Relaxed point defects in In4S3 (Pnnm)

Each is one defect in a periodic cell, named by the atoms that it adds and removes. Nearby atoms may have rearranged, and its site needn't be the most stable one. Unless it was free, the lattice is the bulk crystal's, which may come from another functional.

In in place of one S atom (In49S35, charge -2, atomic moments summing to 0.6 μB), relaxed in r2SCAN:
84
Lattice="0 0 -11.7496 0 -12.2227 0 -15.2738 0 0" pbc="T T T"
S -3.641 -10.508 -11.709
S -13.773 -10.258 -11.727
In -4.459 -8.1 -11.725
In -14.776 -7.843 -11.738
In -12.395 -6.433 -11.747
In -2.811 -5.76 -11.736
S -11.712 -1.748 -11.742
In -0.832 -0.848 -11.685
In -2.982 -2.052 -10.029
S -14.261 -4.203 -9.86
In -7.159 -10.522 -9.797
In -12.098 -10.227 -9.798
S -6.217 -8.075 -9.793
S -1.081 -8.048 -9.789
S -11.191 -7.845 -9.796
S -4.164 -4.386 -9.795
S -9.113 -4.144 -9.816
In -8.095 -1.727 -9.816
In -10.478 -0.296 -9.819
In -4.828 -12.101 -9.678
In -1.393 -10.815 -9.566
In -13.915 -1.505 -9.65
In -2.975 -5.76 -7.864
In -6.513 -4.812 -7.871
In -0.556 -4.372 -7.892
S -11.602 -1.745 -7.86
S -3.711 -10.434 -7.784
S -8.767 -10.254 -7.81
S -13.731 -10.239 -7.83
In -4.585 -8.059 -7.814
In -14.759 -7.856 -7.841
In -8.821 -7.471 -7.814
In -12.373 -6.43 -7.835
In -10.751 -4.136 -7.847
S -6.579 -2.023 -7.827
S -1.534 -1.983 -7.794
S -14.207 -4.165 -5.967
In -1.296 -10.864 -5.938
In -7.195 -10.522 -5.858
In -12.101 -10.217 -5.864
S -1.067 -8.09 -5.89
S -11.202 -7.84 -5.873
S -4.111 -4.386 -5.861
S -9.112 -4.168 -5.884
In -3.186 -2.014 -5.878
In -8.152 -1.749 -5.877
In -14.357 -1.3 -5.924
In -10.529 -0.309 -5.883
In -4.797 -11.937 -5.828
S -6.212 -8.101 -5.828
In -0.486 -4.398 -3.997
S -1.442 -1.991 -4.021
S -3.599 -10.509 -3.91
S -13.792 -10.282 -3.927
S -8.749 -10.267 -3.888
In -4.49 -8.121 -3.913
In -14.772 -7.888 -3.927
In -8.804 -7.472 -3.858
In -12.409 -6.42 -3.899
In -2.913 -5.786 -3.918
In -6.453 -4.8 -3.897
In -10.778 -4.137 -3.932
S -6.579 -2.012 -3.925
S -11.634 -1.754 -3.928
S -14.13 -4.271 -2.07
In -13.951 -1.493 -2.106
In -1.363 -10.823 -2.041
S -6.142 -8.131 -1.956
S -11.252 -7.855 -1.97
S -4.115 -4.424 -1.997
S -9.139 -4.138 -1.956
In -8.119 -1.737 -1.95
In -10.505 -0.299 -1.97
In -4.732 -12.119 -1.882
In -7.111 -10.559 -1.94
In -12.154 -10.245 -1.95
S -1.072 -8.086 -1.946
In -2.852 -2.157 -1.753
In -0.624 -3.898 -0.161
S -8.758 -10.217 -0.018
In -8.774 -7.451 -0.006
In -6.388 -4.846 -0.022
In -10.794 -4.128 -0.008
S -6.519 -2.017 -0.017

S in place of one In atom (In47S37, charge +1), loosely relaxed in r2SCAN:
84
Lattice="0 0 -11.7496 0 -12.2227 0 -15.2738 0 0" pbc="T T T"
S -13.846 -10.285 -11.679
In -14.805 -7.858 -11.692
In -6.469 -4.819 -11.733
In -0.501 -4.362 -11.717
In -10.797 -4.17 -11.722
S -6.538 -1.969 -11.734
S -1.503 -1.954 -11.736
S -11.748 -1.81 -11.733
In -12.398 -6.453 -11.543
In -4.776 -11.898 -9.857
In -7.149 -10.335 -9.792
S -6.119 -7.996 -9.83
S -4.058 -4.373 -9.79
S -14.19 -4.133 -9.774
S -9.14 -4.12 -9.778
In -3.159 -1.994 -9.77
In -8.161 -1.699 -9.815
In -10.613 -0.367 -9.795
In -1.201 -10.909 -9.727
In -12.146 -10.235 -9.744
S -1.098 -8.116 -9.734
S -11.211 -7.874 -9.709
In -14.176 -1.32 -9.749
S -3.633 -10.484 -7.874
S -8.742 -10.171 -7.873
In -4.48 -8.086 -7.861
In -8.829 -7.366 -7.913
In -6.498 -4.744 -7.866
S -6.582 -1.91 -7.863
S -13.778 -10.27 -7.775
In -14.789 -7.861 -7.785
In -12.376 -6.472 -7.819
In -2.903 -5.774 -7.829
In -0.47 -4.422 -7.811
In -10.81 -4.129 -7.825
S -1.485 -2 -7.817
S -11.7 -1.732 -7.818
In -4.761 -11.9 -5.909
In -1.198 -10.899 -5.9
In -7.139 -10.463 -5.944
S -6.111 -8.068 -5.878
S -4.079 -4.361 -5.873
S -9.116 -4.13 -5.881
In -3.169 -1.983 -5.876
In -8.136 -1.714 -5.886
In -10.537 -0.321 -5.865
In -12.08 -10.198 -5.848
S -1.047 -8.106 -5.797
S -11.212 -7.81 -5.843
S -14.171 -4.193 -5.817
In -14.127 -1.334 -5.847
In -12.472 -6.287 -4.092
S -3.541 -10.523 -3.957
S -8.688 -10.203 -3.977
In -4.4 -8.131 -3.958
S -13.741 -10.257 -3.874
In -8.567 -7.405 -3.896
In -2.891 -5.782 -3.941
In -6.414 -4.76 -3.939
In -0.522 -4.353 -3.885
In -10.723 -4.12 -3.901
S -6.562 -1.968 -3.924
S -1.499 -1.951 -3.919
S -11.687 -1.765 -3.916
In -14.751 -7.886 -3.835
In -7.053 -10.494 -2.118
In -4.67 -11.906 -1.967
S -6.043 -8.102 -2.016
S -4.069 -4.383 -1.955
In -3.15 -2.024 -1.954
In -1.129 -10.922 -1.947
In -12.21 -10.485 -1.867
S -1.066 -8.103 -1.917
S -9.133 -4.184 -1.923
S -14.22 -4.115 -1.938
In -8.09 -1.781 -1.943
In -14.126 -1.371 -1.939
In -10.537 -0.488 -1.934
S -11.232 -8.021 -1.685
S -9.236 -8.079 -0.987
S -8.779 -9.987 -0.228
S -3.558 -10.491 -0.009
In -4.441 -8.104 -0.022
In -2.886 -5.776 -0.001

S in place of one In atom (In47S37, charge +3), loosely relaxed in r2SCAN:
84
Lattice="0 0 -11.7496 0 -12.2227 0 -15.2738 0 0" pbc="T T T"
S -13.763 -10.253 -11.748
S -8.719 -10.16 -11.733
In -14.735 -7.88 -11.724
In -10.796 -4.051 -11.731
In -4.758 -11.837 -9.867
S -4.077 -4.459 -9.902
In -3.204 -2.012 -9.855
In -12.104 -10.281 -9.808
In -7.114 -10.335 -9.815
S -1.09 -8.035 -9.806
S -9.122 -4.178 -9.794
In -8.132 -1.755 -9.813
In -10.524 -0.365 -9.824
In -1.237 -10.806 -9.692
S -11.08 -7.883 -9.72
S -14.151 -4.135 -9.729
In -14.109 -1.29 -9.705
S -7.073 -7.806 -9.154
In -9.273 -8.302 -7.971
S -3.749 -10.338 -7.905
In -2.988 -5.833 -7.875
In -0.581 -4.4 -7.858
S -1.568 -2.012 -7.897
S -6.531 -1.841 -7.86
S -13.731 -10.207 -7.839
In -14.768 -7.834 -7.84
In -12.425 -6.32 -7.834
In -6.465 -4.654 -7.812
In -10.751 -4.078 -7.826
S -11.665 -1.716 -7.818
S -8.662 -10.69 -7.744
In -4.831 -7.991 -7.725
S -10.892 -7.868 -6.056
In -4.693 -11.898 -5.982
In -1.15 -10.908 -6.01
In -12.04 -10.241 -5.906
S -1.096 -8.095 -5.917
S -4.09 -4.397 -5.859
S -9.072 -4.165 -5.883
S -14.232 -4.117 -5.944
In -3.18 -2.022 -5.903
In -14.089 -1.325 -5.914
In -10.5 -0.361 -5.858
In -8.077 -1.727 -5.844
In -7.075 -10.525 -5.676
S -6.171 -8.098 -5.571
S -13.744 -10.215 -3.983
In -14.792 -7.863 -3.983
In -2.856 -5.801 -3.968
In -0.498 -4.353 -3.974
In -10.744 -4.073 -3.952
S -3.462 -10.614 -3.939
In -4.226 -8.219 -3.892
In -6.487 -4.816 -3.894
S -6.514 -1.969 -3.863
S -1.507 -1.963 -3.941
S -11.715 -1.726 -3.92
S -8.697 -10.202 -3.797
In -8.883 -7.415 -3.775
In -12.526 -6.233 -3.833
In -4.835 -12.095 -2.158
S -14.081 -4.211 -2.052
In -12.116 -10.198 -1.982
S -11.304 -7.784 -2.012
S -4.043 -4.502 -1.951
S -9.167 -4.121 -1.952
In -3.118 -2.092 -1.969
In -14.074 -1.295 -2.04
In -10.549 -0.315 -1.966
In -1.119 -10.848 -1.941
In -7.141 -10.561 -1.861
S -1.033 -8.046 -1.949
In -8.155 -1.741 -1.946
S -5.738 -8.206 -1.699
S -3.546 -10.316 -0.128
S -4.497 -8.474 -0.064
In -8.759 -7.327 -0.094
In -12.397 -6.346 -0.075
In -2.696 -5.668 -0.058
In -6.496 -4.798 -0.015
In -0.262 -4.31 -0.016
S -6.555 -1.993 -0.008
S -1.459 -2.024 -0.026
S -11.764 -1.712 -0.005

S in place of one In atom (In47S37, charge -1), loosely relaxed in r2SCAN:
84
Lattice="0 0 -11.7496 0 -12.2227 0 -15.2738 0 0" pbc="T T T"
S -3.478 -10.535 -11.742
S -13.725 -10.2 -11.737
In -4.389 -8.161 -11.746
In -14.789 -7.814 -11.718
In -12.435 -6.349 -11.661
In -10.868 -4.06 -11.721
S -1.475 -1.986 -11.742
S -11.721 -1.67 -11.741
In -4.675 -11.899 -9.79
In -1.076 -10.914 -9.757
In -12.052 -10.112 -9.79
S -6.065 -8.057 -9.81
S -1.114 -8.128 -9.78
S -4.085 -4.393 -9.825
S -14.214 -4.088 -9.778
S -9.191 -4.132 -9.784
In -3.171 -2.026 -9.815
In -8.171 -1.743 -9.792
In -14.09 -1.291 -9.792
In -10.53 -0.27 -9.791
In -7.013 -10.425 -9.688
S -11.266 -7.71 -9.708
In -8.894 -7.387 -7.859
S -6.581 -1.989 -7.85
S -3.522 -10.498 -7.828
S -13.751 -10.212 -7.839
S -8.681 -10.202 -7.84
In -4.439 -8.12 -7.832
In -14.834 -7.823 -7.819
In -12.438 -6.418 -7.798
In -2.918 -5.775 -7.839
In -6.543 -4.801 -7.846
In -0.53 -4.35 -7.845
In -10.864 -4.087 -7.824
S -1.549 -1.96 -7.838
S -11.702 -1.671 -7.834
In -4.726 -11.864 -5.88
In -1.105 -10.924 -5.883
In -7.113 -10.421 -5.872
In -12.107 -10.154 -5.861
S -6.061 -8.06 -5.858
S -1.151 -8.148 -5.894
S -11.197 -7.785 -5.895
S -4.096 -4.383 -5.879
S -9.159 -4.122 -5.884
S -14.244 -4.045 -5.901
In -3.207 -1.998 -5.874
In -8.143 -1.727 -5.88
In -14.113 -1.249 -5.921
In -10.513 -0.256 -5.886
In -12.527 -6.292 -4.128
S -3.445 -10.509 -3.963
In -14.81 -7.851 -3.967
In -10.858 -4.073 -3.958
S -11.731 -1.678 -3.951
S -8.649 -10.301 -3.896
S -13.725 -10.204 -3.884
In -4.39 -8.139 -3.918
In -2.903 -5.775 -3.934
In -6.587 -4.889 -3.944
In -0.507 -4.364 -3.935
S -6.588 -2.064 -3.925
S -1.5 -1.963 -3.944
In -8.881 -7.537 -3.054
In -6.922 -10.609 -2.126
S -11.618 -7.562 -2.066
In -4.534 -11.921 -1.987
In -0.975 -10.89 -1.986
S -6.02 -8.18 -1.955
S -1.047 -8.096 -1.957
S -4.062 -4.397 -1.951
S -9.253 -4.171 -1.958
S -14.211 -4.113 -1.98
In -3.103 -2.058 -1.962
In -8.189 -1.793 -1.997
In -14.077 -1.306 -1.979
In -10.544 -0.319 -2.014
In -11.92 -10.087 -1.85
S -9.6 -9.02 -0.589
S -8.449 -10.666 -0.068
In -2.877 -5.802 -0.014
In -6.485 -4.775 -0.024
In -0.476 -4.393 -0.001
S -6.613 -1.968 -0.021

S in place of one In atom (In47S37, charge -3), loosely relaxed in r2SCAN:
84
Lattice="0 0 -11.7496 0 -12.2227 0 -15.2738 0 0" pbc="T T T"
S -8.702 -10.415 -11.744
S -8.815 -6.787 -11.739
In -2.991 -5.686 -11.745
S -6.559 -1.955 -11.746
In -6.651 -5.371 -11.58
In -13.933 -1.378 -9.928
In -10.527 -0.323 -9.869
In -4.736 -11.894 -9.783
In -1.117 -10.982 -9.75
In -7.137 -10.491 -9.822
In -12.245 -10.313 -9.795
S -1.142 -8.161 -9.768
S -5.942 -8.149 -9.814
S -11.496 -7.907 -9.763
S -14.2 -4.135 -9.813
In -3.096 -1.948 -9.762
In -8.097 -1.645 -9.812
S -3.942 -4.331 -9.705
S -9.147 -4.009 -9.645
In -8.809 -7.223 -8.925
In -6.469 -4.777 -7.966
S -8.672 -10.201 -7.877
S -3.515 -10.51 -7.815
S -13.858 -10.273 -7.797
In -4.371 -8.115 -7.806
In -14.857 -7.831 -7.81
In -12.409 -6.496 -7.783
In -2.849 -5.758 -7.786
In -0.449 -4.351 -7.812
In -10.923 -4.094 -7.812
S -6.573 -1.972 -7.814
S -1.445 -1.943 -7.797
S -11.756 -1.686 -7.826
In -4.816 -11.856 -5.876
In -1.172 -10.949 -5.86
In -7.172 -10.319 -5.88
In -12.129 -10.167 -5.883
S -1.159 -8.16 -5.864
S -6.024 -8.008 -5.874
S -11.225 -7.817 -5.887
S -4.048 -4.347 -5.876
S -14.163 -4.058 -5.858
S -9.225 -4.149 -5.883
In -3.169 -1.941 -5.874
In -8.182 -1.769 -5.878
In -14.109 -1.252 -5.859
In -10.52 -0.259 -5.875
S -13.842 -10.266 -3.955
In -12.387 -6.503 -3.978
S -3.535 -10.519 -3.927
S -8.677 -10.222 -3.886
In -4.378 -8.12 -3.935
In -14.843 -7.826 -3.93
In -2.885 -5.746 -3.923
In -6.522 -4.799 -3.875
In -0.472 -4.352 -3.92
In -10.904 -4.102 -3.94
S -6.576 -1.971 -3.946
S -1.491 -1.955 -3.921
S -11.734 -1.693 -3.922
In -8.753 -7.178 -2.763
S -9.129 -4.02 -2.113
In -4.756 -11.896 -1.952
In -1.109 -10.99 -2.015
In -12.222 -10.312 -1.963
S -1.144 -8.166 -1.985
S -11.467 -7.91 -1.995
S -4.039 -4.36 -2.006
In -3.161 -1.981 -1.969
In -7.149 -10.482 -1.931
S -5.95 -8.135 -1.929
S -14.197 -4.125 -1.945
In -8.087 -1.655 -1.936
In -13.949 -1.368 -1.852
In -10.52 -0.336 -1.894
S -3.458 -10.574 -0.004
S -13.919 -10.273 -0.009
In -4.27 -8.174 -0.002
In -14.894 -7.844 -0.005
In -12.481 -6.479 -0.014
In -10.408 -4.62 -0.006
In -0.523 -4.383 -0.006
S -1.491 -1.953 -0.014
S -11.557 -1.878 0

S in place of one In atom (In47S37, charge +2, atomic moments summing to 0.6 μB), loosely relaxed in r2SCAN:
84
Lattice="0 0 -11.7496 0 -12.2227 0 -15.2738 0 0" pbc="T T T"
S -13.732 -10.25 -11.745
S -8.728 -10.176 -11.748
In -14.739 -7.884 -11.718
In -6.407 -4.814 -11.744
In -10.767 -4.071 -11.724
In -4.723 -11.815 -9.852
In -7.111 -10.363 -9.842
In -12.076 -10.285 -9.806
S -1.058 -8.09 -9.776
S -4.144 -4.347 -9.822
S -14.197 -4.169 -9.767
S -9.112 -4.201 -9.775
In -3.207 -1.981 -9.824
In -8.121 -1.779 -9.808
In -10.508 -0.374 -9.812
In -1.187 -10.863 -9.705
S -11.055 -7.882 -9.735
In -14.113 -1.36 -9.75
S -7.077 -7.818 -9.197
In -9.239 -8.296 -7.996
S -3.748 -10.317 -7.884
In -3.007 -5.78 -7.889
In -0.58 -4.393 -7.863
S -1.538 -1.987 -7.876
S -8.67 -10.692 -7.767
S -13.69 -10.223 -7.829
In -4.828 -7.96 -7.756
In -14.733 -7.862 -7.835
In -12.388 -6.342 -7.811
In -6.447 -4.662 -7.777
In -10.753 -4.083 -7.822
S -6.548 -1.867 -7.839
S -11.666 -1.724 -7.821
S -10.8 -7.862 -6.082
In -4.707 -11.889 -5.963
In -1.183 -10.865 -5.98
In -11.963 -10.22 -5.926
S -1.064 -8.078 -5.908
S -4.086 -4.366 -5.86
S -9.103 -4.185 -5.867
S -14.244 -4.119 -5.938
In -3.163 -1.998 -5.899
In -14.116 -1.305 -5.911
In -10.494 -0.366 -5.863
In -8.097 -1.756 -5.843
In -7.102 -10.533 -5.692
S -6.241 -8.085 -5.652
S -13.664 -10.197 -4.01
In -14.751 -7.875 -3.979
In -0.519 -4.354 -3.971
S -3.513 -10.54 -3.945
In -4.342 -8.156 -3.92
In -2.887 -5.774 -3.935
In -6.434 -4.786 -3.881
In -10.752 -4.052 -3.939
S -6.533 -1.977 -3.881
S -1.492 -1.951 -3.94
S -11.711 -1.705 -3.913
S -8.706 -10.206 -3.805
In -8.858 -7.39 -3.785
In -12.594 -6.138 -3.723
In -4.779 -12.028 -2.102
In -1.133 -10.885 -1.992
In -12.077 -10.172 -1.982
S -0.995 -8.081 -1.966
S -11.3 -7.749 -1.993
S -4.066 -4.425 -1.97
S -14.139 -4.246 -2.025
S -9.157 -4.114 -1.957
In -3.129 -2.063 -1.971
In -14.072 -1.341 -1.995
In -10.532 -0.302 -1.964
In -7.149 -10.572 -1.876
In -8.139 -1.739 -1.941
S -5.839 -8.177 -1.75
S -4.408 -8.459 -0.223
S -3.529 -10.454 -0.13
In -8.716 -7.326 -0.135
In -12.418 -6.328 -0.034
In -2.883 -5.87 -0.01
In -0.452 -4.409 -0.008
S -6.545 -2.002 -0.003
S -1.488 -2.016 -0.019
S -11.732 -1.727 -0.002

S in place of one In atom (In47S37, charge -2, atomic moments summing to 0.7 μB), loosely relaxed in r2SCAN:
84
Lattice="0 0 -11.7496 0 -12.2227 0 -15.2738 0 0" pbc="T T T"
S -3.467 -10.635 -11.744
S -8.725 -10.343 -11.724
In -4.316 -8.248 -11.747
In -2.885 -5.854 -11.746
In -6.402 -4.818 -11.695
In -0.53 -4.366 -11.748
S -6.686 -2.179 -11.742
In -13.93 -1.36 -9.965
In -10.519 -0.265 -9.894
In -4.744 -11.923 -9.769
In -1.071 -10.982 -9.771
In -7.168 -10.54 -9.795
In -12.168 -10.222 -9.792
S -5.932 -8.219 -9.791
S -1.104 -8.138 -9.788
S -11.349 -7.835 -9.777
S -4.131 -4.472 -9.789
S -14.218 -4.12 -9.812
In -3.242 -2.065 -9.781
In -8.139 -1.665 -9.705
S -9.2 -3.999 -9.566
In -8.63 -7.125 -8.972
In -0.518 -4.351 -7.851
S -3.507 -10.601 -7.823
S -13.816 -10.247 -7.82
S -8.686 -10.232 -7.842
In -4.363 -8.211 -7.805
In -14.829 -7.814 -7.821
In -12.387 -6.475 -7.796
In -2.88 -5.84 -7.817
In -11.011 -4.031 -7.797
S -6.571 -2.008 -7.772
S -1.556 -1.982 -7.846
S -11.794 -1.617 -7.834
In -6.571 -4.834 -7.668
In -4.842 -11.926 -5.863
In -1.146 -10.956 -5.863
In -7.176 -10.362 -5.865
In -12.12 -10.116 -5.88
S -6.003 -8.068 -5.867
S -1.136 -8.131 -5.867
S -11.212 -7.772 -5.881
S -4.038 -4.421 -5.87
S -14.256 -4.084 -5.872
S -9.29 -4.116 -5.883
In -3.205 -2 -5.87
In -8.217 -1.754 -5.866
In -14.117 -1.276 -5.885
In -10.52 -0.194 -5.892
In -12.38 -6.489 -3.962
In -6.557 -4.806 -3.993
In -11.01 -4.042 -3.97
S -6.571 -1.994 -3.964
S -3.521 -10.604 -3.908
S -13.812 -10.25 -3.937
S -8.685 -10.232 -3.881
In -4.368 -8.212 -3.927
In -14.827 -7.817 -3.917
In -2.893 -5.836 -3.914
In -0.525 -4.354 -3.898
S -1.567 -1.987 -3.883
S -11.802 -1.628 -3.932
In -8.604 -7.125 -2.825
S -9.199 -3.987 -2.208
In -4.756 -11.92 -1.953
In -1.069 -10.998 -1.975
In -12.161 -10.224 -1.967
S -1.108 -8.156 -1.958
S -11.328 -7.846 -1.985
In -3.265 -2.066 -1.955
In -8.142 -1.653 -2.023
In -7.182 -10.543 -1.915
S -5.944 -8.221 -1.946
S -4.157 -4.473 -1.942
S -14.225 -4.112 -1.942
In -10.554 -0.298 -1.911
In -13.974 -1.359 -1.817
S -13.836 -10.224 -0.007
In -14.82 -7.808 -0.004
In -12.385 -6.449 -0.015
S -8.399 -6.435 -0.021
In -10.355 -4.519 -0.015
S -1.604 -2.015 -0.002
S -11.515 -1.852 -0.001
